Relaxed structures from a DFT study of these cases:
- tricarbonyl(trimethylenemethane)ruthenium adsorbed on 4H-SiC(0001), with one OH on each top Si atom
- the reaction Ru(tmm)(CO)3 → Ru(tmm)(CO)2* + CO (Ru(tmm)(CO)3 = tricarbonyl(trimethylenemethane)ruthenium) on 4H-SiC(0001), with one OH on each top Si atom
- the reaction O-H* + Ru(tmm)(CO)3 → O-Ru(CO)3(tmm·H)* (Ru(tmm)(CO)3 = tricarbonyl(trimethylenemethane)ruthenium) on 4H-SiC(0001), with one OH on each top Si atom

They can include metastable forms and reference structures, such as a clean host or a free molecule. Learned potentials proposed many of the starting structures, and made any amorphous part.

A slab (C55H30O15RuSi48), relaxed in r2SCAN+rVV10 with the first 36 atoms held:
149
Lattice="10.6518 0 0 -5.3259 9.2248 0 0 0 32.5" pbc="T T F"
H 0 0 6
H 5.326 0 6
H 2.663 1.538 6
H 7.989 1.538 6
H 0 3.075 6
H 5.326 3.075 6
H -2.663 4.613 6
H 2.663 4.613 6
H 0 6.15 6
H 5.326 6.15 6
H -2.663 7.688 6
H 2.663 7.688 6
C 0 0 7.098
C 5.326 0 7.098
C 2.663 1.537 7.098
C 7.989 1.537 7.098
C 0 3.075 7.098
C 5.326 3.075 7.098
C -2.663 4.612 7.098
C 2.663 4.612 7.098
C 0 6.15 7.098
C 5.326 6.15 7.098
C -2.663 7.687 7.098
C 2.663 7.687 7.098
Si 3.551 0 7.729
Si 8.876 0 7.729
Si 0.888 1.537 7.729
Si 6.214 1.537 7.729
Si -1.775 3.075 7.729
Si 3.551 3.075 7.729
Si 0.888 4.612 7.729
Si 6.214 4.612 7.729
Si -1.775 6.15 7.729
Si 3.551 6.15 7.729
Si -4.438 7.687 7.729
Si 0.888 7.687 7.729
C 3.551 0.001 9.617
C 8.877 0 9.618
C 0.887 1.534 9.618
C 6.217 1.537 9.617
C -1.775 3.076 9.617
C 3.55 3.075 9.615
C 0.887 4.608 9.617
C 6.211 4.615 9.617
C -1.774 6.152 9.614
C 3.55 6.151 9.619
C -4.439 7.687 9.618
C 0.892 7.687 9.617
Si 5.328 -0.001 10.243
Si 2.662 1.539 10.246
Si 7.993 1.538 10.25
Si -0.001 3.069 10.25
Si 5.326 3.074 10.24
Si -2.664 4.616 10.24
Si 2.662 4.612 10.245
Si 0.002 6.149 10.24
Si -2.663 7.689 10.245
Si 5.323 6.153 10.252
Si 2.668 7.689 10.253
Si 5.324 9.222 10.251
C 2.661 1.541 12.128
C 7.996 1.539 12.136
C -0.003 3.064 12.137
C 5.326 3.072 12.118
C -2.665 4.619 12.119
C 2.661 4.614 12.128
C 0.004 6.147 12.118
C 5.32 6.154 12.141
C -2.664 7.691 12.126
C 2.671 7.692 12.142
C 0.002 9.222 12.124
C 5.325 9.218 12.134
Si 7.101 3.081 12.747
Si -0.889 4.611 12.746
Si 1.768 0.005 12.767
Si 7.102 0.004 12.767
Si 4.438 1.534 12.752
Si 9.773 1.516 12.79
Si 1.773 3.079 12.768
Si 4.436 4.606 12.756
Si -3.554 6.156 12.759
Si 1.778 6.155 12.762
Si -0.885 7.681 12.75
Si 4.444 7.696 12.805
C 1.78 0.01 14.642
C 4.447 1.528 14.642
C 7.105 3.093 14.631
C -0.886 4.607 14.626
C 4.439 4.592 14.642
C -0.873 7.671 14.637
C 7.106 0.014 14.658
C 9.781 1.502 14.697
C 1.775 3.083 14.67
C -3.55 6.164 14.654
C 1.783 6.161 14.65
C 4.453 7.693 14.725
Si 2.678 1.536 15.248
Si 8 1.557 15.242
Si -0.006 3.066 15.246
Si 5.338 3.057 15.241
Si -2.65 4.628 15.231
Si 0.013 6.131 15.248
Si -2.642 7.708 15.229
Si 2.673 4.625 15.258
Si 5.328 6.127 15.262
Si 2.67 7.702 15.291
Si 0.009 9.209 15.251
Si -5.272 9.209 15.443
O 2.779 1.534 16.9
O 8.041 1.702 16.891
O 5.448 2.971 16.899
O -0.058 3.085 16.894
O -2.543 4.664 16.888
O 2.802 4.695 16.91
O 5.366 5.973 16.908
O 0.089 6.056 16.902
O 2.657 7.737 16.937
O -2.571 7.817 16.875
O 0.084 9.126 16.903
O -4.971 9.162 17.054
H 7.197 2.034 17.245
H -0.941 2.815 17.201
H 4.531 5.595 17.238
H -3.421 8.211 17.18
H 1.966 1.149 17.272
H 4.658 2.596 17.318
H 7.258 4.866 17.3
H 2.002 5.034 17.34
H -0.682 5.608 17.283
H 1.799 8.029 17.286
H -0.746 8.788 17.277
H 6.61 6.21 18.462
H -2.455 6.853 18.945
C 8.689 0.401 18.969
C 0.679 2.171 19.059
O 7.581 0.339 19.235
Ru -0.044 0.356 19.212
C -3.447 6.583 19.289
O 1.155 3.156 19.38
H 4.62 6.723 19.674
H -2.456 8.968 19.902
H 7.292 5.783 20.033
C -4.157 7.69 19.987
C 5.095 7.553 20.188
C -3.458 8.872 20.309
C -0.459 0.901 20.907
H 4.636 7.795 21.139
H 1.723 0.172 21.244
O 9.906 1.268 21.955

A slab (C54H30O14RuSi48), relaxed in r2SCAN+rVV10 with the first 36 atoms held:
147
Lattice="10.6518 0 0 -5.3259 9.2248 0 0 0 32.5" pbc="T T F"
H 0 0 6
H 5.326 0 6
H 2.663 1.538 6
H 7.989 1.538 6
H 0 3.075 6
H 5.326 3.075 6
H -2.663 4.613 6
H 2.663 4.613 6
H 0 6.15 6
H 5.326 6.15 6
H -2.663 7.688 6
H 2.663 7.688 6
C 0 0 7.098
C 5.326 0 7.098
C 2.663 1.537 7.098
C 7.989 1.537 7.098
C 0 3.075 7.098
C 5.326 3.075 7.098
C -2.663 4.612 7.098
C 2.663 4.612 7.098
C 0 6.15 7.098
C 5.326 6.15 7.098
C -2.663 7.687 7.098
C 2.663 7.687 7.098
Si 3.551 0 7.729
Si 8.877 0 7.729
Si 0.888 1.537 7.729
Si 6.214 1.537 7.729
Si -1.775 3.075 7.729
Si 3.551 3.075 7.729
Si 0.888 4.612 7.729
Si 6.213 4.612 7.729
Si -1.775 6.15 7.729
Si 3.551 6.15 7.729
Si -4.438 7.687 7.729
Si 0.888 7.687 7.729
C 3.552 0.001 9.616
C 8.876 0.002 9.617
C 0.888 1.536 9.616
C 6.214 1.537 9.617
C -1.776 3.076 9.617
C 3.552 3.076 9.617
C 0.888 4.611 9.615
C 6.213 4.611 9.617
C -1.776 6.15 9.617
C 3.55 6.152 9.616
C 0.888 7.686 9.616
C 6.213 7.686 9.616
Si 2.664 1.539 10.245
Si 7.988 1.54 10.249
Si 0 3.073 10.244
Si 5.327 3.074 10.248
Si 2.664 4.615 10.245
Si 7.988 4.612 10.248
Si 0 6.148 10.244
Si 5.325 6.148 10.246
Si -2.663 7.689 10.244
Si 2.663 7.69 10.247
Si -5.326 9.223 10.245
Si 0.001 9.223 10.247
C 2.665 1.541 12.128
C 7.988 1.544 12.135
C 0.001 3.07 12.125
C 5.326 3.071 12.133
C -2.664 4.613 12.133
C 2.664 4.618 12.128
C 0 6.145 12.125
C 5.325 6.146 12.128
C -2.663 7.692 12.124
C 2.663 7.693 12.13
C 0.002 9.221 12.131
C 5.325 9.221 12.127
Si 1.775 0.005 12.76
Si 7.103 0.007 12.77
Si 4.44 1.532 12.765
Si 9.765 1.532 12.765
Si 1.775 3.082 12.759
Si 7.097 3.08 12.777
Si -0.885 4.605 12.76
Si 4.439 4.606 12.766
Si -3.55 6.157 12.76
Si 1.775 6.157 12.762
Si -0.888 7.68 12.759
Si 4.438 7.682 12.764
C 1.781 3.092 14.646
C -0.878 4.593 14.647
C -3.544 6.168 14.647
C -0.884 7.668 14.647
C 1.78 0.015 14.651
C 7.109 0.018 14.666
C 4.446 1.521 14.659
C 9.77 1.522 14.654
C 7.099 3.091 14.685
C 4.444 4.597 14.66
C 1.779 6.167 14.652
C 4.444 7.672 14.654
Si 2.67 1.556 15.25
Si 8.007 1.556 15.283
Si 0.016 3.055 15.262
Si 5.327 3.06 15.285
Si -2.644 4.638 15.257
Si 2.67 4.632 15.264
Si 0.011 6.129 15.263
Si 5.341 6.134 15.261
Si -2.65 7.706 15.259
Si 2.677 7.702 15.268
Si -5.314 9.207 15.266
Si 0.011 9.198 15.261
O 2.783 1.638 16.9
O 8.183 1.617 16.921
O 0.138 2.985 16.907
O -2.517 4.727 16.895
O 2.772 4.688 16.906
O 0.122 6.067 16.909
O 5.477 6.06 16.903
O 2.806 7.749 16.913
O -2.532 7.778 16.906
O -5.195 9.131 16.911
O 0.089 9.096 16.908
O 5.279 2.933 16.959
H 4.437 2.481 17.197
H 2.007 2.038 17.325
H -0.655 2.622 17.333
H 1.988 5.047 17.348
H 7.365 5.131 17.325
H -0.669 5.709 17.343
H -3.33 8.119 17.34
H -0.688 8.652 17.287
H 4.655 8.798 17.342
H 4.677 5.756 17.359
H 1.986 7.988 17.368
H 7.439 1.91 17.471
H 6.591 0.605 18.889
H 4.116 0.848 18.973
Ru 5.591 3.281 19.334
C 7.047 4.449 19.547
C 4.291 4.62 19.554
C 6.668 1.317 19.703
C 4.247 1.526 19.807
O 3.498 5.415 19.816
O -2.741 5.138 19.874
H 7.639 1.412 20.174
H 3.351 1.792 20.354
C 5.5 1.566 20.481
C 5.63 2.682 21.388
H 6.583 2.841 21.879
H 4.76 2.991 21.955

A slab (C54H30O14RuSi48), relaxed in r2SCAN+rVV10 with the first 36 atoms held:
147
Lattice="10.6518 0 0 -5.3259 9.2248 0 0 0 32.5" pbc="T T F"
H 0 0 6
H 5.326 0 6
H 2.663 1.538 6
H 7.989 1.538 6
H 0 3.075 6
H 5.326 3.075 6
H -2.663 4.613 6
H 2.663 4.613 6
H 0 6.15 6
H 5.326 6.15 6
H -2.663 7.688 6
H 2.663 7.688 6
C 0 0 7.098
C 5.326 0 7.098
C 2.663 1.537 7.098
C 7.989 1.537 7.098
C 0 3.075 7.098
C 5.326 3.075 7.098
C -2.663 4.612 7.098
C 2.663 4.612 7.098
C 0 6.15 7.098
C 5.326 6.15 7.098
C -2.663 7.687 7.098
C 2.663 7.687 7.098
Si 3.551 0 7.729
Si 8.876 0 7.729
Si 0.888 1.537 7.729
Si 6.214 1.537 7.729
Si -1.775 3.075 7.729
Si 3.551 3.075 7.729
Si 0.888 4.612 7.729
Si 6.214 4.612 7.729
Si -1.775 6.15 7.729
Si 3.551 6.15 7.729
Si -4.438 7.687 7.729
Si 0.888 7.687 7.729
C 3.552 0.001 9.616
C 8.876 0.002 9.618
C 0.889 1.536 9.616
C 6.214 1.537 9.618
C -1.775 3.075 9.617
C 3.552 3.076 9.617
C 0.889 4.611 9.616
C 6.214 4.611 9.617
C -1.776 6.149 9.617
C 3.551 6.152 9.617
C -4.439 7.686 9.616
C 0.888 7.686 9.616
Si 2.664 1.539 10.245
Si 7.988 1.54 10.249
Si 0.001 3.073 10.244
Si 5.327 3.074 10.248
Si -2.664 4.612 10.248
Si 2.664 4.614 10.246
Si 0.001 6.148 10.244
Si 5.325 6.148 10.246
Si -2.663 7.689 10.244
Si 2.663 7.69 10.247
Si -5.326 9.223 10.245
Si 0.001 9.223 10.247
C 2.665 1.541 12.128
C 7.988 1.543 12.136
C 0.001 3.07 12.125
C 5.327 3.071 12.133
C -2.664 4.613 12.134
C 2.665 4.617 12.129
C 0.001 6.145 12.125
C 5.325 6.145 12.129
C -2.663 7.692 12.124
C 2.663 7.693 12.13
C 0.002 9.221 12.131
C 5.326 9.221 12.127
Si 1.775 0.006 12.76
Si 7.103 0.007 12.771
Si 4.44 1.532 12.765
Si 9.765 1.532 12.765
Si 1.776 3.082 12.759
Si 7.098 3.079 12.777
Si -0.885 4.605 12.76
Si 4.439 4.606 12.768
Si -3.551 6.157 12.759
Si 1.775 6.156 12.763
Si -0.888 7.679 12.759
Si 4.438 7.683 12.763
C 1.781 3.092 14.646
C -0.878 4.594 14.648
C -3.545 6.168 14.646
C -0.884 7.667 14.646
C 1.781 0.015 14.65
C 7.108 0.017 14.667
C 4.446 1.522 14.659
C 9.771 1.523 14.654
C 7.102 3.09 14.685
C 4.445 4.597 14.663
C 1.78 6.166 14.652
C 4.444 7.674 14.653
Si 2.671 1.556 15.25
Si 8.008 1.554 15.285
Si 0.016 3.056 15.262
Si 5.331 3.058 15.286
Si -2.645 4.639 15.255
Si 2.671 4.631 15.266
Si 0.012 6.129 15.263
Si 5.341 6.136 15.26
Si -2.651 7.706 15.259
Si 2.677 7.701 15.266
Si -5.313 9.208 15.265
Si 0.009 9.198 15.259
O 2.781 1.641 16.9
O 8.191 1.608 16.922
O 0.137 2.989 16.908
O -2.52 4.737 16.892
O 2.771 4.687 16.909
O 0.124 6.066 16.91
O 5.475 6.073 16.903
O 2.809 7.743 16.912
O -2.535 7.781 16.906
O -5.19 9.135 16.91
O 0.081 9.094 16.906
O 5.299 2.928 16.96
H 4.447 2.505 17.211
H 2 2.034 17.322
H -0.657 2.632 17.335
H 1.978 5.034 17.345
H 7.357 5.129 17.324
H -0.665 5.705 17.345
H -3.335 8.123 17.334
H -0.702 8.658 17.282
H 4.657 8.812 17.345
H 4.655 5.831 17.36
H 1.987 7.962 17.372
H 7.442 1.857 17.488
H 6.507 0.468 18.872
H 4.05 0.898 18.973
Ru 5.717 3.203 19.333
C 7.298 4.197 19.541
C 4.556 4.669 19.54
C 6.638 1.164 19.691
C 4.239 1.559 19.809
O 3.852 5.554 19.761
O -2.4 4.756 19.87
H 7.614 1.187 20.16
H 3.369 1.892 20.362
C 5.495 1.499 20.476
C 5.718 2.598 21.385
H 6.681 2.678 21.875
H 4.877 2.975 21.956

A slab (C55H30O15RuSi48), relaxed in r2SCAN+rVV10 with the first 36 atoms held:
149
Lattice="10.6518 0 0 -5.3259 9.2248 0 0 0 32.5" pbc="T T F"
H 0 0 6
H 5.326 0 6
H 2.663 1.538 6
H 7.989 1.538 6
H 0 3.075 6
H 5.326 3.075 6
H -2.663 4.613 6
H 2.663 4.613 6
H 0 6.15 6
H 5.326 6.15 6
H -2.663 7.688 6
H 2.663 7.688 6
C 0 0 7.098
C 5.326 0 7.098
C 2.663 1.537 7.098
C 7.989 1.537 7.098
C 0 3.075 7.098
C 5.326 3.075 7.098
C -2.663 4.612 7.098
C 2.663 4.612 7.098
C 0 6.15 7.098
C 5.326 6.15 7.098
C -2.663 7.687 7.098
C 2.663 7.687 7.098
Si 3.551 0 7.729
Si 8.876 0 7.729
Si 0.888 1.537 7.729
Si 6.214 1.537 7.729
Si -1.775 3.075 7.729
Si 3.551 3.075 7.729
Si 0.888 4.612 7.729
Si 6.214 4.612 7.729
Si -1.775 6.15 7.729
Si 3.551 6.15 7.729
Si -4.438 7.687 7.729
Si 0.888 7.687 7.729
C 8.875 0.003 9.617
C 0.888 1.538 9.614
C 6.213 1.538 9.619
C -1.776 3.075 9.618
C 3.555 3.074 9.617
C 0.888 4.613 9.616
C 6.214 4.613 9.618
C -1.776 6.147 9.618
C 3.553 6.149 9.617
C -4.438 7.688 9.617
C 0.888 7.687 9.615
C -1.776 9.221 9.617
Si -0.001 0.002 10.242
Si 2.664 1.536 10.24
Si 0 3.076 10.243
Si 2.665 4.611 10.243
Si -0.001 6.151 10.246
Si 5.329 6.151 10.25
Si -2.664 7.682 10.25
Si 2.665 7.687 10.241
Si -0.001 9.223 10.243
Si 7.986 1.542 10.252
Si 5.331 3.077 10.252
Si 7.987 4.61 10.251
C -0.002 0.004 12.122
C 5.325 -0.001 12.124
C 2.664 1.534 12.118
C 7.984 1.543 12.141
C -0.001 3.077 12.123
C 5.334 3.081 12.142
C 2.665 4.608 12.124
C 7.988 4.609 12.134
C -0.002 6.153 12.13
C 5.331 6.152 12.136
C -2.666 7.679 12.136
C 2.666 7.685 12.12
Si 1.778 6.146 12.749
Si -0.888 1.542 12.758
Si 4.439 1.54 12.752
Si 1.774 3.068 12.753
Si 7.109 3.087 12.804
Si -0.894 4.613 12.765
Si 4.439 4.618 12.766
Si 7.107 6.134 12.788
Si -0.891 7.691 12.768
Si 4.441 7.693 12.759
Si -3.553 9.222 12.752
Si 1.775 9.218 12.754
C 4.443 1.544 14.632
C -0.886 1.55 14.647
C 1.781 3.057 14.645
C -0.885 4.616 14.641
C 1.788 6.139 14.634
C -3.552 9.219 14.633
C 1.779 9.205 14.64
C 7.118 3.088 14.731
C 4.441 4.626 14.658
C 7.111 6.125 14.688
C -0.888 7.696 14.673
C 4.445 7.703 14.652
Si 5.338 0.017 15.249
Si 2.675 1.517 15.244
Si 0.01 3.089 15.246
Si 2.669 4.594 15.249
Si 0.02 6.142 15.226
Si 2.675 7.668 15.246
Si 0.01 0.021 15.254
Si 7.996 1.518 15.252
Si 5.327 3.083 15.265
Si 5.337 6.165 15.263
Si -2.673 7.681 15.262
Si -2.613 4.628 15.432
O 0.102 0.099 16.907
O 5.454 0.128 16.9
O 2.764 1.441 16.898
O 8.069 1.374 16.897
O 5.265 3.072 16.911
O 0.056 3.155 16.905
O 2.742 4.508 16.904
O 0.136 6.102 16.872
O 5.404 6.257 16.92
O 2.752 7.571 16.903
O -2.728 7.682 16.909
O -2.325 4.729 17.039
H 7.268 0.946 17.247
H 4.403 3.392 17.232
H -0.724 3.663 17.21
H -0.735 5.852 17.239
H -3.526 7.229 17.23
H 9.958 0.482 17.306
H 4.718 0.633 17.279
H 1.99 1.001 17.285
H 1.928 4.137 17.28
H 4.592 6.632 17.298
H 1.99 7.109 17.283
H -1.287 7.879 18.362
H 0.257 7.204 18.924
C 5.989 4.383 18.972
C 8.559 2.612 19.105
Ru 7.909 4.441 19.191
C -0.75 7.477 19.216
O 4.884 4.437 19.251
O 8.993 1.614 19.45
H -3.337 7.372 19.587
H 0.194 5.064 19.81
C -1.483 6.372 19.896
H -0.686 8.27 19.971
C -2.881 6.528 20.096
C -0.804 5.178 20.224
C 7.506 3.986 20.918
H -3.342 6.305 21.051
H -0.941 4.675 21.172
O 7.227 3.667 21.983
